Relaxed surfaces of Sr2Si3N5OK (P21/c)

Miller indices refer to the conventional cell with roughly a = 18.6 Å, b = 7.3 Å, c = 5.5 Å, beta = 113.5°. A slab's termination, or an adsorbate's site, needn't be the most stable one. Unless it was free, the lattice is the bulk crystal's, which may come from another functional.

A (100) slab (4 K, 20 N, 4 O, 12 Si and 8 Sr atoms), relaxed in r2SCAN:
48
Lattice="5.4227 0 0 0 7.3562 0 0 0 30.7727" pbc="T T F"
K 5.185 0.519 7.881
K 2.473 3.159 7.881
N 2.488 0.636 8.769
N 5.199 3.042 8.769
O 1.101 5.535 8.799
O 3.813 5.5 8.799
Si 5.18 4.637 9.316
Si 2.468 6.398 9.316
Si 2.51 1.064 10.473
Si 5.221 2.614 10.473
N 5.184 4.358 11.023
N 2.473 6.677 11.023
N 3.894 1.79 11.156
N 1.183 1.888 11.156
Sr 2.527 4.15 11.762
Sr 5.239 6.884 11.762
Sr 2.57 0.554 13.527
Sr 5.281 3.125 13.527
N 0.028 0.643 14.245
N 2.739 3.036 14.245
N 1.109 5.31 14.208
N 3.821 5.724 14.208
Si 2.59 4.715 14.804
Si 5.301 6.32 14.804
Si 0.121 1.037 15.968
Si 2.833 2.641 15.968
N 2.684 4.321 16.528
N 5.395 6.714 16.528
N 1.602 1.632 16.565
N 4.313 2.046 16.565
Sr 0.141 4.232 17.246
Sr 2.853 6.803 17.246
Sr 0.184 0.472 19.011
Sr 2.895 3.206 19.011
N 4.24 5.468 19.616
N 1.528 5.566 19.616
N 2.95 0.68 19.75
N 0.238 2.998 19.75
Si 0.201 4.743 20.3
Si 2.913 6.292 20.3
Si 2.954 0.959 21.457
Si 0.243 2.719 21.457
O 4.321 1.822 21.974
O 1.61 1.857 21.974
N 0.224 4.314 22.004
N 2.935 6.72 22.004
K 2.949 4.197 22.891
K 0.238 6.837 22.891

A (11-1) slab (12 K, 60 N, 12 O, 36 Si and 24 Sr atoms), relaxed in r2SCAN with the first 55 atoms held:
144
Lattice="9.1389 0 0 1.3338 17.0886 0 0 0 28.702" pbc="T T F"
K 5.333 7.117 12.014
Si 6.683 0.041 12.125
Si 5.008 10.463 12.12
Sr 6.183 3.101 12.157
O 8.04 6.067 12.241
Si 9.476 11.581 12.214
N 9.851 9.867 12.285
N 5.237 12.132 12.475
O 3.495 9.869 12.613
K 1.666 7.046 12.675
Sr 9.857 14.593 12.889
N 6.271 9.789 13.01
N 8.069 12.188 12.962
Si 1.999 10.341 13.264
N 1.763 12.046 13.278
N 3.675 15.234 13.324
Sr 3.786 1.178 13.51
Si 6.623 11.447 13.472
Sr 6.173 14.524 13.538
Si 3.336 4.255 13.576
N 6.284 0.468 13.724
N 8.196 3.656 13.77
Si 7.96 5.361 13.784
N 3.688 5.913 14.038
N 1.89 3.514 14.086
Sr 0.101 1.109 14.159
O 6.464 5.833 14.435
K 8.293 8.656 14.373
N 4.722 3.57 14.573
Si 0.483 4.121 14.834
N 9.246 5.835 14.763
O 1.919 9.635 14.807
Si 4.951 5.239 14.928
Sr 3.776 12.601 14.891
Si 3.275 15.661 14.923
K 4.626 8.585 15.034
N 6.39 11.963 15.08
N 1.733 15.029 15.25
N 8.074 15.066 15.217
Si 7.7 16.797 15.242
N 2.203 0.254 15.414
Sr 9.086 12.543 15.435
Sr 6.794 2.697 15.953
N 4.538 14.986 15.974
N 5.008 0.211 16.139
Si 9.514 15.531 16.147
N 7.806 0.174 16.172
N 0.351 3.277 16.308
K 2.115 6.655 16.354
Sr 2.965 2.639 16.497
Si 1.79 10.001 16.461
Si 4.8 16.667 16.465
O 4.823 5.605 16.582
N 6.634 9.404 16.625
Si 6.258 11.119 16.554
K 4.748 7.528 8.182
N 3.56 10.209 8.153
O 6.362 10.254 8.173
Si 7.785 11.039 8.192
Si 3.153 11.839 8.254
N 1.812 12.76 8.303
Sr 5.007 14.888 8.329
N 8.022 12.665 8.429
N 9.176 10.317 8.697
N 6.992 16.146 8.846
Si 4.971 10.725 8.967
N 4.628 12.429 8.979
Si 9.61 12.002 9.086
Sr 9.479 15.098 9.068
N 0.342 0.491 9.15
Sr 7.208 1.395 9.229
N 4.958 3.875 9.442
Sr 3.072 1.425 9.641
Si 6.326 4.748 9.576
Si 1.779 5.562 9.573
N 2.055 3.918 9.658
N 6.717 6.381 9.771
K 1.98 8.948 9.946
O 9.536 6.302 10.11
N 3.21 6.232 10.154
N 7.735 4.043 10.273
Si 3.614 4.481 10.37
O 5.116 10.054 10.474
Si 6.543 16.256 10.486
Si 8.071 5.715 10.612
N 9.668 12.421 10.724
Sr 7.007 13.154 10.733
Si 0.436 0.06 10.778
K 7.802 8.973 10.756
N 4.985 15.5 10.781
N 2.123 15.425 10.981
N 5.401 0.796 11.134
Sr 3.135 13.091 11.187
N 7.758 15.477 11.579
N 1.897 0.61 11.712
N 8.229 0.695 11.712
Sr 0.761 3.007 11.669
Si 3.609 15.964 11.763
N 3.687 3.848 11.931
O 9.395 9.431 16.739
N 2.015 11.667 16.807
K 7.723 6.619 17.12
Sr 6.688 14.052 17.242
N 3.043 9.288 17.33
N 4.831 11.719 17.33
N 7.704 11.627 17.529
Si 7.978 9.901 17.608
N 9.439 14.743 17.653
Sr 0.606 0.775 17.763
Si 3.363 10.946 17.881
Sr 2.952 14.042 17.913
Si 9.307 3.743 17.964
N 5.02 3.181 18.138
Si 4.76 4.887 18.113
N 4.274 16.971 18.055
N 7.82 2.992 18.398
Sr 6.134 0.786 18.507
N 0.506 5.329 18.628
O 3.223 5.302 18.557
K 5.197 8.191 18.67
N 1.548 2.942 18.755
N 6.086 5.41 19.022
O 8.241 9.346 19.103
Si 6.448 3.692 19.216
Si 1.886 4.559 19.345
K 1.46 8.179 19.333
Sr 9.775 12.001 19.256
Si 9.212 15.11 19.299
N 3.066 11.342 19.488
N 4.903 14.661 19.632
Si 4.465 16.44 19.652
Sr 5.264 12.143 19.848
N 7.731 14.418 19.816
N 9.569 16.815 19.758
N 1.488 14.455 20.123
Si 6.384 15.283 20.177
N 6.028 16.911 20.338
Si 1.826 16.064 20.426
Sr 3.872 2.495 20.61
N 3.161 16.991 20.633
Sr 8.738 2.174 20.706
N 6.403 2.995 20.749
K 7.966 5.943 20.764
O 2.199 4.456 20.917

A (21-1) slab (12 K, 60 N, 12 O, 36 Si and 24 Sr atoms), relaxed in r2SCAN with the first 54 atoms held:
144
Lattice="9.1389 0 0 -1.8838 17.1836 0 0 0 28.4191" pbc="T T F"
Si 2.259 0.151 11.814
Sr -0.052 14.264 11.88
O 1.919 11.291 12.006
Si 7.96 6.897 12.096
Si 3.336 5.775 12.175
N 3.688 7.495 12.203
N 8.196 5.244 12.514
K 4.626 10.333 12.492
O 6.464 7.519 12.607
Sr 3.786 2.781 12.888
N 1.89 5.186 12.856
N 0.107 7.604 12.924
Si 4.951 7.068 13.234
Sr 6.64 16.253 13.215
N 6.284 2.148 13.274
N 4.722 5.364 13.312
Si 6.258 13.168 13.323
Si 0.483 5.963 13.426
N 2.02 13.767 13.436
Sr 0.101 2.878 13.533
Si 1.79 12.063 13.514
N 0.457 16.983 13.474
N 6.634 11.527 13.824
N 4.852 13.945 13.893
Sr 2.955 16.35 13.86
O 0.278 11.612 14.141
N -1.455 13.887 14.234
K 2.115 8.798 14.256
N 3.053 11.636 14.545
Si 3.405 13.356 14.574
O 4.823 7.84 14.742
Si -1.219 12.234 14.652
Si 1.942 0.617 14.913
Si 6.366 1.796 14.935
Sr 6.794 4.867 14.869
K 7.587 8.897 14.914
N 2.203 2.368 14.963
N 0.351 5.519 15.065
N 6.74 0.115 15.348
N 0.399 0.087 15.389
Sr 2.965 4.949 15.409
N 5.008 2.509 15.676
N 7.806 2.481 15.717
Sr 0.558 14.832 15.656
N 3.172 14.261 15.999
N 3.204 0.229 16.101
Si 8.18 0.8 16.13
Si 3.466 1.979 16.151
K 5.076 10.883 16.15
Sr 5.869 14.913 16.196
O -1.299 11.94 16.323
Si 4.742 7.546 16.413
Si 0.119 6.424 16.491
N 0.471 8.144 16.52
N 6.566 6.928 8.062
K 7.668 9.581 8.07
N 4.8 4.394 8.249
Si 6.15 5.305 8.246
Si 1.654 6.108 8.199
O 0.222 6.875 8.221
N 1.934 4.503 8.503
N 3.045 6.878 8.629
Sr 7.198 2.012 8.683
N 0.229 0.938 8.831
Sr 1.531 15.601 8.791
N 3.653 16.768 8.889
Si 7.932 6.45 8.971
N 7.573 4.754 9.086
Si 3.519 5.215 9.08
Sr 3.248 2.196 9.162
N -1.356 13.345 9.175
Si 4.602 11.653 9.434
Si 0.013 12.483 9.356
N 4.86 13.28 9.371
Sr 6.19 15.848 9.355
N 0.38 10.864 9.669
O 3.198 10.888 9.757
K 4.973 8.223 9.857
N 1.472 13.205 9.935
N 6.038 10.995 9.962
Si 6.441 12.776 10.112
O 8 7.233 10.434
Si 1.794 11.55 10.376
Si 5.199 0.089 10.476
Si 0.431 0.996 10.503
N 5.406 1.833 10.689
Sr 0.703 4.068 10.669
N 3.67 4.89 10.732
K 1.604 8.3 10.654
N 1.778 16.637 11.02
N -1.077 16.569 11.15
N 1.884 1.791 11.271
N 8.247 1.889 11.271
Sr 6.146 4.244 11.302
Sr 3.78 14.333 11.466
N 6.48 13.489 11.635
N 4.573 16.797 11.679
Si 6.705 1.359 11.818
K -1.087 10.15 11.939
O 3.224 8.131 16.727
N 4.977 5.895 16.815
K 1.489 10.972 16.911
Sr 0.596 3.496 17.155
N 7.784 5.838 17.165
N 6.02 8.292 17.217
N 2.973 2.759 17.589
N 1.497 5.981 17.593
Si 1.775 7.716 17.575
Sr 3.477 16.845 17.555
Si 3.064 13.863 17.691
N -1.191 14.429 17.731
N 8.098 0.466 17.785
Sr 6.139 3.628 17.812
Si 6.374 6.662 17.813
Si 7.7 12.726 17.812
O 6.144 12.31 18.184
N 1.616 14.633 18.191
N 3.429 12.267 18.325
Sr -0.31 16.912 18.275
N 4.492 14.653 18.414
K -0.981 9.468 18.57
N -0.156 12.263 18.8
Si 0.167 13.998 18.93
O 1.945 8.424 19.015
Si 4.82 13.035 19.012
K 4.379 9.53 19.15
Si 7.873 1.156 19.315
Si 3.132 2.515 19.264
N 8.212 2.951 19.332
Sr 3.738 5.572 19.251
N 6.196 6.286 19.435
N 3.58 0.814 19.665
Sr 8.489 5.545 19.653
N 4.686 3.167 19.828
N 6.392 0.629 19.995
Si 5.049 1.557 20.086
Si 0.482 2.393 20.144
N 1.831 3.323 20.054
N 0.153 0.761 20.274
Sr 6.641 15.155 20.285
K 1.777 11.661 20.429
N -0.036 14.82 20.383
Sr 2.199 15.597 20.498
O 5.178 13.092 20.572

A (11-1) slab (12 K, 60 N, 12 O, 36 Si and 24 Sr atoms), relaxed in r2SCAN with the first 58 atoms held:
144
Lattice="9.1389 0 0 1.3338 17.0886 0 0 0 28.6091" pbc="T T F"
Si 1.999 10.341 11.874
N 1.763 12.046 11.888
N 3.675 15.234 11.934
Sr 3.786 1.178 12.12
Si 6.623 11.447 12.082
Sr 6.173 14.524 12.148
Si 3.336 4.255 12.186
N 6.284 0.468 12.335
N 8.196 3.656 12.381
Si 7.96 5.361 12.394
N 3.688 5.913 12.649
N 1.89 3.514 12.697
Sr 0.101 1.109 12.769
O 6.464 5.833 13.045
K 8.293 8.656 12.983
N 4.722 3.57 13.183
Si 0.483 4.121 13.444
N 9.246 5.835 13.373
O 1.919 9.635 13.417
Si 4.951 5.239 13.538
Sr 3.776 12.601 13.502
Si 3.275 15.661 13.534
K 4.626 8.585 13.645
N 6.39 11.963 13.691
N 8.074 15.066 13.827
N 1.733 15.029 13.86
Si 7.7 16.797 13.852
N 2.203 0.254 14.024
Sr 9.086 12.543 14.045
Sr 6.794 2.697 14.564
N 4.538 14.986 14.585
N 5.008 0.211 14.749
N 7.806 0.174 14.782
Si 9.514 15.531 14.757
N 0.351 3.277 14.919
K 2.115 6.655 14.965
Sr 2.965 2.639 15.107
Si 1.79 10.001 15.071
Si 4.8 16.667 15.076
O 4.823 5.605 15.192
N 6.634 9.404 15.236
Si 6.258 11.119 15.165
N 2.02 11.669 15.426
K 7.587 6.584 15.626
O 9.416 9.406 15.564
Sr 6.64 14.131 15.84
N 4.852 11.726 15.912
N 3.053 9.327 15.96
Si 7.92 9.879 16.215
N 7.684 11.584 16.229
N 9.596 14.771 16.274
Si 3.405 10.985 16.423
Sr 0.568 0.716 16.461
Si 9.257 3.793 16.527
Sr 2.955 14.062 16.489
N 3.066 0.006 16.675
N 4.978 3.194 16.721
Si 4.742 4.899 16.735
Sr 7.519 1.727 7.922
N 0.571 1.013 7.965
N 4.829 4.017 8.047
Sr 2.909 1.585 8.188
N 1.96 4.068 8.314
Si 6.175 4.901 8.27
Si 1.677 5.684 8.464
N 6.596 6.506 8.521
K 2.439 9.313 8.649
O 9.388 6.43 8.655
N 7.607 4.139 8.929
Si 3.545 4.568 9.057
N 3.072 6.328 9.062
O 4.571 10.647 9.109
K 7.69 9.201 9.233
N 9.675 12.292 9.239
Si 7.96 5.814 9.27
Sr 7.377 13.035 9.289
Si 0.487 0.125 9.388
Sr 3.028 12.99 9.528
N 4.944 15.42 9.454
N 5.432 0.773 9.643
N 2.102 15.515 9.594
Si 6.349 16.227 9.552
N 8.246 0.769 10.315
Sr 0.77 3.017 10.29
N 7.716 15.497 10.254
N 1.945 0.627 10.418
Si 3.547 15.971 10.406
N 3.666 3.803 10.563
K 5.059 7.374 10.629
Si 6.77 0.089 10.728
Si 4.897 10.658 10.691
Si 9.521 11.551 10.738
Sr 6.133 3.055 10.917
O 8.029 6.123 10.892
N 9.874 9.814 10.891
N 5.245 12.271 11.22
K 1.636 7.163 11.448
O 3.528 9.88 11.418
N 6.233 9.863 11.46
Sr 9.916 14.517 11.455
N 8.105 12.16 11.566
N 7.775 3.08 17.043
N 0.508 5.377 17.149
Sr 5.964 0.723 17.154
O 3.214 5.36 17.191
K 5.105 8.076 17.161
N 1.496 2.969 17.389
N 6.006 5.426 17.718
O 7.851 9.117 17.717
Sr 9.747 12.185 17.692
Si 6.359 3.689 17.871
Si 1.845 4.582 17.918
Si 9.11 15.151 17.881
K 1.682 7.866 17.98
N 3.075 11.437 18.046
N 4.796 14.613 18.192
Si 4.528 16.357 18.203
Sr 5.972 12.223 18.319
N 7.634 14.471 18.294
N 9.498 16.831 18.355
N 1.309 14.467 18.967
N 5.973 16.813 19.015
Sr 3.713 2.25 19.081
Si 1.726 16.102 19.057
Si 6.254 15.115 19.222
N 3.131 16.909 19.155
Sr 8.503 2.205 19.32
Si 7.92 9.426 19.339
N 6.205 2.948 19.37
K 8.19 6.039 19.376
O 2.17 4.593 19.5
N 3.669 8.912 19.547
Si 3.196 10.672 19.552
N 8.273 11.101 19.68
K 4.302 5.926 19.96
O 6.492 8.81 19.954
N 9.284 8.734 20.088
Si 5.064 9.555 20.145
Si 9.705 10.339 20.339
N 4.781 11.171 20.295
Sr 3.832 13.655 20.421
N 1.912 11.223 20.562
N 6.17 14.227 20.644
Sr 8.361 13.513 20.687

A (120) slab (12 K, 60 N, 12 O, 36 Si and 24 Sr atoms), relaxed in r2SCAN with the first 62 atoms held:
144
Lattice="5.4227 0 0 -0.9268 34.7721 0 0 0 28.2412" pbc="T T F"
Sr 2.57 1.933 11.905
N 2.481 12.99 12.016
N 0.028 1.252 12.147
Si 2.487 11.27 12.093
Sr -0.28 13.743 12.078
O 0.64 24.208 12.145
O 3.351 24.217 12.184
N 3.893 4.527 12.618
N 4.931 16.405 12.63
N 2.004 28.169 12.562
N 1.182 4.545 12.703
Sr 2.39 15.685 12.691
Si 4.837 18.174 12.651
K -0.695 27.219 12.822
Si -0.805 34.423 12.897
Sr -0.743 31.324 12.978
N 3.356 18.881 13.107
Si 4.72 23.87 13.129
K 2.48 8.094 13.198
Si 5.223 5.367 13.271
N 2.018 30.664 13.346
N 5.204 7.122 13.354
N 0.645 18.969 13.512
N 0.676 33.968 13.605
N 2.467 11.043 13.762
Si 2.447 12.797 13.845
N 4.726 22.273 13.77
K -0.232 10.07 13.918
Si 2.024 29.066 13.987
N 3.387 34.055 14.009
Sr 2.064 21.613 14.138
Si 2.126 18.513 14.219
K 2.016 25.717 14.294
Sr 5.281 2.479 14.425
N 1.066 13.619 14.413
N 2.739 1.759 14.486
N 3.777 13.637 14.498
Si 1.907 34.762 14.465
N 4.74 24.767 14.555
O 3.392 28.72 14.932
Sr 2.528 4.422 15.038
Si 5.184 6.894 15.023
N 2.22 16.912 14.97
O 0.681 28.728 14.971
N 5.189 5.174 15.1
Sr -0.322 16.231 15.212
Si -0.264 13.124 15.356
Si 4.76 23.204 15.355
Sr 4.817 20.098 15.5
N -0.693 31.154 15.611
O 3.815 7.6 15.74
N 2.276 19.417 15.741
Si -0.688 29.434 15.688
Sr 1.968 31.907 15.673
O 1.103 7.609 15.779
Si 2.589 1.566 16.246
N -0.244 11.561 16.157
N 0.719 22.691 16.213
N 1.757 34.569 16.225
N 3.43 22.709 16.298
Sr -0.785 33.849 16.286
K 2.479 10.611 16.417
O -0.719 27.12 7.205
O 2.307 6.069 8.047
K 2.438 8.64 8.245
Sr -0.312 14.426 8.178
N 2.245 14.51 8.267
Si -0.737 28.171 8.338
N -0.738 29.891 8.414
K 4.714 24.763 8.69
Sr 1.914 30.498 8.657
N 1.837 32.968 8.923
N -0.247 9.817 8.975
Sr -0.839 32.621 9.032
Si 1.633 34.589 9.279
N 1.041 0.48 9.438
Sr 2.416 12.344 9.373
Si 2.429 5.565 9.504
Si 2.504 15.597 9.47
N -0.273 12.507 9.716
N 2.027 23.968 9.724
N 3.752 0.703 10.028
N 4.083 15.779 9.978
N 4.676 27.805 9.991
N 2.456 4.026 10.228
Si -0.248 10.903 10.248
Si -0.756 29.548 10.218
N 1.389 16.415 10.415
K 1.989 26.588 10.353
Sr 5.225 3.41 10.53
Si 5.288 0.304 10.632
K 5.186 7.695 10.692
Si -0.253 16.751 10.822
N 2.498 6.546 10.885
N -0.475 18.478 10.919
N 0.606 30.274 10.919
N 3.286 30.293 10.85
Sr 2.106 19.047 10.95
O 1.142 10.642 11.283
O 3.842 10.619 11.332
Si 2.014 23.447 11.323
N 4.465 33.487 11.409
N 2.024 21.742 11.501
Sr 4.777 21.137 11.592
Sr 1.952 32.807 11.712
Si 2.512 5.014 11.759
Si 1.975 29.737 11.78
Si 2.332 17.817 16.492
N 0.936 1.903 16.626
Sr 2.475 14.743 16.64
Si 2.48 7.378 16.759
N -0.176 14.067 16.902
Si 2.061 23.36 16.979
N 3.667 2.583 17.058
K 4.617 26.142 17.13
N 3.81 17.317 17.161
N 1.959 25.092 17.42
N 4.626 29.205 17.366
N 2.39 5.838 17.526
Si -0.653 30.928 17.456
Si -0.033 12.505 17.556
N 1.088 17.61 17.604
Si 5.243 2.579 17.654
Sr 5.156 5.648 17.779
Si -0.425 18.251 17.862
N 3.564 32.019 17.947
K 1.902 28.563 18.008
N 0.894 31.402 17.968
N 2.608 8.367 18.134
N 4.796 19.872 18.213
Sr 2.043 20.234 18.159
Sr 4.657 22.441 18.591
N 1.963 22.815 18.74
Si 2.141 32.083 18.797
O 0.449 11.987 18.933
Si 1.451 24.434 18.888
N 0.1 3.521 18.96
Si 2.396 6.908 19.046
K -0.081 9.457 19.027
Sr 2.634 3.714 19.174
O 0.109 24.783 19.613
N 0.867 6.866 19.79
N 3.607 6.162 19.981
Si 5.055 6.363 20.752

A (21-1) slab (12 K, 60 N, 12 O, 36 Si and 24 Sr atoms), relaxed in r2SCAN with the first 57 atoms held:
144
Lattice="9.1389 0 0 -1.8838 17.1836 0 0 0 28.5548" pbc="T T F"
Si 3.405 13.356 11.801
Si -1.219 12.234 11.88
O 4.823 7.84 11.97
Si 1.942 0.617 12.141
Sr 6.794 4.867 12.096
K 7.587 8.897 12.142
Si 6.366 1.796 12.162
N 2.203 2.368 12.191
N 0.351 5.519 12.293
N 0.399 0.087 12.617
N 6.74 0.115 12.575
Sr 2.965 4.949 12.637
N 5.008 2.509 12.903
N 7.806 2.481 12.945
Sr 0.558 14.832 12.883
N 3.172 14.261 13.227
N 3.204 0.229 13.329
Si 8.18 0.8 13.358
Si 3.466 1.979 13.379
K 5.076 10.883 13.378
Sr 5.869 14.913 13.424
Si 4.742 7.546 13.641
O -1.299 11.94 13.551
Si 0.119 6.424 13.719
N 0.471 8.144 13.747
K 1.409 10.982 14.036
N 4.978 5.893 14.058
O 3.246 8.168 14.151
Sr 0.568 3.43 14.432
N 7.811 5.835 14.4
N 6.029 8.253 14.468
N 3.066 2.797 14.819
Si 1.733 7.717 14.778
Sr 3.422 16.902 14.759
N 1.504 6.013 14.856
Si 3.041 13.817 14.867
N 8.262 0.448 15.018
Si 6.404 6.612 14.97
N -1.198 14.416 14.98
Sr 6.023 3.527 15.077
Si 7.712 12.712 15.059
N 3.416 12.176 15.369
N 1.634 14.594 15.437
Sr -0.262 16.999 15.404
O 6.199 12.261 15.685
K 8.036 9.447 15.801
N 4.467 14.536 15.779
N -0.165 12.285 16.089
Si 0.187 14.005 16.118
Si 4.703 12.883 16.196
O 1.605 8.489 16.286
Sr 3.576 5.516 16.413
Si 7.863 1.266 16.457
Si 3.149 2.446 16.479
N 8.125 3.017 16.508
K 4.369 9.546 16.458
N 6.272 6.168 16.609
Sr 1.597 4.042 7.573
N 3.698 4.868 7.929
N 5.224 1.765 8.051
Si 4.89 0.133 8.173
Si 0.33 1.005 8.197
N 1.651 16.398 8.176
N 8.115 1.921 8.32
Sr 5.97 4.244 8.303
N 1.819 1.745 8.545
N -1.193 16.584 8.482
Sr 4.075 14.156 8.695
N 6.4 13.407 8.821
Sr -0.234 14.101 8.95
Si 2.262 0.04 8.994
Si 6.648 1.355 9.015
N 4.409 16.776 9.01
K -0.759 10.385 9.061
O 1.313 11.864 9.125
Si 3.324 5.768 9.295
N 3.529 7.486 9.519
K 4.523 10.304 9.611
Si 7.765 6.883 9.739
N 8.05 5.247 9.795
N 1.822 5.103 9.945
O 6.335 7.618 9.85
Sr 3.758 2.749 10.126
N 0.019 7.609 10.219
N 6.435 2.171 10.493
Si 4.804 7.063 10.495
Si 6.276 13.072 10.459
Sr 6.521 16.077 10.497
N 4.701 5.356 10.564
Si 0.514 5.923 10.625
Sr 0.067 2.883 10.744
Si 1.675 12.232 10.66
N 0.593 17.114 10.669
N 2.014 13.929 10.777
N 6.661 11.454 11.067
N 4.889 13.919 11.133
Sr 2.919 16.276 11.218
K 2.055 8.932 11.402
N -1.457 13.87 11.426
O 0.313 11.674 11.561
N 3.031 11.662 11.573
N 3.536 0.785 16.931
Sr -0.33 5.58 16.92
N 6.323 0.73 16.997
Sr 6.527 15.556 17.036
N 4.619 3.187 17.119
N 1.777 3.133 17.322
N 0.004 0.798 17.591
K 1.905 11.472 17.595
N -0.15 14.868 17.561
Si 4.975 1.582 17.749
Sr 2.86 15.723 17.654
Si 0.198 2.545 17.782
O 4.636 12.554 17.85
Si 1.506 8.241 17.947
Si 6.2 7.056 18.078
N 6.442 8.761 18.161
N 1.9 6.578 18.298
O 0.082 8.882 18.35
K 7.579 11.442 18.407
N 4.709 6.423 18.832
N 2.875 8.94 18.776
Sr 6.432 4.108 18.891
Si 3.355 7.32 18.888
N 7.624 6.586 18.991
Sr 2.347 0.493 19.163
Si 7.785 8.298 19.189
Si -0.017 14.569 19.217
N 5.071 15.007 19.204
N -0.261 3.09 19.326
Si 4.725 13.297 19.33
N 5.018 1.476 19.426
Sr 1.786 4.331 19.536
Sr 7.33 0.665 19.587
N 0.474 12.886 19.7
N 1.571 15.275 19.78
Si 6.493 14.466 20.049
N -1.295 15.376 20.043
O 3.286 12.897 20.086
Si 1.869 13.683 20.086
N 6.091 12.842 20.241
K 5.402 9.949 20.455
O 7.854 9.095 20.568
K 0.834 10.293 20.818

A (320) slab (16 K, 80 N, 16 O, 48 Si and 32 Sr atoms), relaxed in r2SCAN with the first 74 atoms held:
192
Lattice="5.4227 0 0 -0.9268 40.5217 0 0 0 27.8845" pbc="T T F"
N 0.182 40.394 11.586
N 3.82 0.098 11.933
N 2.467 11.034 11.895
O 0.64 26.776 11.881
O 3.351 26.797 11.914
Si 2.024 31.971 11.879
Si 2.37 18.335 12.044
N 1.757 37.91 12.018
N 2.015 24.28 12.143
Si 2.512 4.712 12.154
Sr -0.785 37.259 12.331
K 2.48 8.077 12.414
K -0.232 10.181 12.385
Sr 4.776 23.554 12.353
Sr 1.968 35.225 12.447
Sr 2.106 21.521 12.469
Si -0.264 13.546 12.646
N -0.693 34.499 12.656
N -0.436 20.869 12.782
Si 4.374 40.445 12.756
N 5.204 7.224 12.905
N 3.851 18.16 12.867
Si 4.72 26.808 12.921
O 0.681 32.004 12.919
O 3.392 31.982 12.885
N 3.893 4.536 13.137
N 1.182 4.584 13.21
Sr 2.431 15.466 13.22
N 1.139 18.385 13.214
Si -0.688 32.919 13.338
Sr 2.57 1.859 13.391
Si -0.341 19.208 13.389
K 2.016 28.949 13.355
Si 5.223 5.554 13.45
N -0.23 14.979 13.797
N 0.028 1.308 13.859
N -0.244 12.369 13.95
N 4.74 28.153 13.935
N 4.468 39.214 14.026
N 4.726 25.542 14.087
Si -0.728 34.968 14.434
Si 5.184 7.603 14.546
K 2.479 11.573 14.53
Si 4.837 21.313 14.495
Sr 1.926 38.663 14.494
N 3.356 22.136 14.67
Sr 2.064 25.056 14.665
N 3.314 35.938 14.674
N 0.602 35.985 14.747
O 1.103 8.54 14.999
O 3.815 8.518 14.966
Si -0.224 13.714 14.964
N 0.645 22.362 15.018
N -0.708 33.298 14.98
Si 0.122 0.077 15.129
N 4.931 19.652 15.103
N 5.189 6.023 15.228
Si 4.76 26.976 15.238
Sr 2.528 5.297 15.437
Sr 2.39 19.001 15.416
Sr -0.28 16.967 15.532
K 4.728 30.341 15.499
K 2.016 32.445 15.47
Sr 5.281 3.263 15.553
N 2.481 16.241 15.741
Si 1.984 35.81 15.731
Si 2.126 22.187 15.841
N 2.739 2.612 15.866
Si 2.472 8.551 16.005
O 1.144 13.724 15.97
O 3.856 13.746 16.004
N 2.029 29.488 15.99
N 0.676 40.424 15.952
N 4.314 0.128 16.299
K 2.45 7.408 7.795
N 5.115 7.968 8.142
Sr 1.884 34.26 8.231
Sr 2.107 20.857 8.328
N 4.66 21.199 8.357
Si -0.693 30.642 8.429
N 4.358 34.869 8.37
Si 5.205 3.269 8.505
K 2.025 28.489 8.536
N 4.754 28.999 8.486
Si -0.21 16.915 8.556
N 1.046 18.012 8.593
N 3.368 31.582 8.63
N 0.628 31.657 8.616
O 1.127 4.223 8.809
O 3.834 4.188 8.805
N -0.1 15.271 8.765
N 3.792 17.653 8.945
Si -0.094 9.26 9.038
N 5.223 1.725 9.055
Sr 2.508 15.091 9.213
K 4.684 26.203 9.185
Si -0.654 36.178 9.239
Si -0.483 22.51 9.297
Sr 2.547 1.29 9.478
Sr -0.222 12.945 9.524
Sr 4.396 39.662 9.49
O 1.393 9.739 9.598
N 2.472 12.369 9.588
Si 1.996 31.516 9.59
Si 2.325 17.971 9.693
N 0.962 36.354 9.697
N 1.758 39.238 9.693
Si 2.484 4.385 9.827
O 4.174 10.186 9.776
N 1.95 25.55 9.798
N 1.09 22.663 9.898
N 3.705 37.244 10.01
N 3.803 23.418 10.082
Si 2.587 10.787 10.187
Sr 4.972 19.629 10.235
Sr -0.752 33.211 10.157
Si 2.018 37.577 10.188
K 5.187 6.333 10.265
Si 2.186 23.913 10.288
N 2.013 33.142 10.647
N 2.331 19.453 10.68
N 2.492 5.779 10.768
N 1.99 30.522 11.003
N 2.48 3.197 11.08
N 2.176 16.861 11.057
K 4.716 29.532 11.332
Si 2.451 12.747 11.365
Si 1.99 25.888 11.444
Si 1.656 39.564 11.427
Sr -0.33 16.33 11.523
N 1.078 13.686 11.636
N 3.803 13.742 11.645
Sr 5.245 2.789 11.675
N 0.693 26.78 16.24
N 3.418 26.835 16.249
Sr -0.749 37.732 16.21
Si 2.506 14.634 16.44
Sr 4.826 24.192 16.362
Si 2.84 0.958 16.457
Si 2.045 27.774 16.52
K -0.22 10.989 16.552
N 2.32 23.66 16.827
N 2.015 37.325 16.804
N 2.506 9.999 16.881
N 2.004 34.742 17.116
N 2.483 7.38 17.237
N 2.165 21.068 17.205
Si 2.31 16.609 17.597
Sr -0.476 20.893 17.65
K -0.692 34.189 17.62
Si 2.478 2.944 17.697
Sr 5.247 7.31 17.727
Si 1.909 29.734 17.697
N 0.693 17.104 17.802
N 0.791 3.277 17.874
N 3.406 17.859 17.987
N 2.545 14.972 18.086
O 0.322 30.335 18.109
Si 2.012 36.137 18.057
N 2.737 1.284 18.192
N 3.534 4.167 18.187
Si 2.171 22.551 18.192
Si 2.5 9.005 18.295
N 2.024 28.152 18.297
O 3.102 30.783 18.287
Sr 0.1 0.859 18.395
Sr 4.718 27.577 18.36
Sr 1.949 39.232 18.407
Si 5.15 4.344 18.646
Si 4.978 18.012 18.588
K -0.188 14.319 18.699
Sr 1.988 25.43 18.672
Si 4.59 31.262 18.847
N -0.727 38.797 18.829
N 0.703 22.868 18.94
N 4.596 25.251 19.119
O 0.662 36.333 19.08
O 3.368 36.299 19.076
N 1.128 8.939 19.255
N 3.867 8.864 19.269
K 2.471 12.032 19.348
N 3.45 22.509 19.292
Si 4.706 23.607 19.328
N -0.258 11.522 19.398
Si -0.709 37.253 19.379
N 0.138 5.653 19.515
Si 5.188 9.88 19.455
N -0.164 19.322 19.528
Sr 2.388 19.664 19.556
Sr 2.612 6.262 19.654
N -0.619 32.554 19.743
K 2.046 33.114 20.09
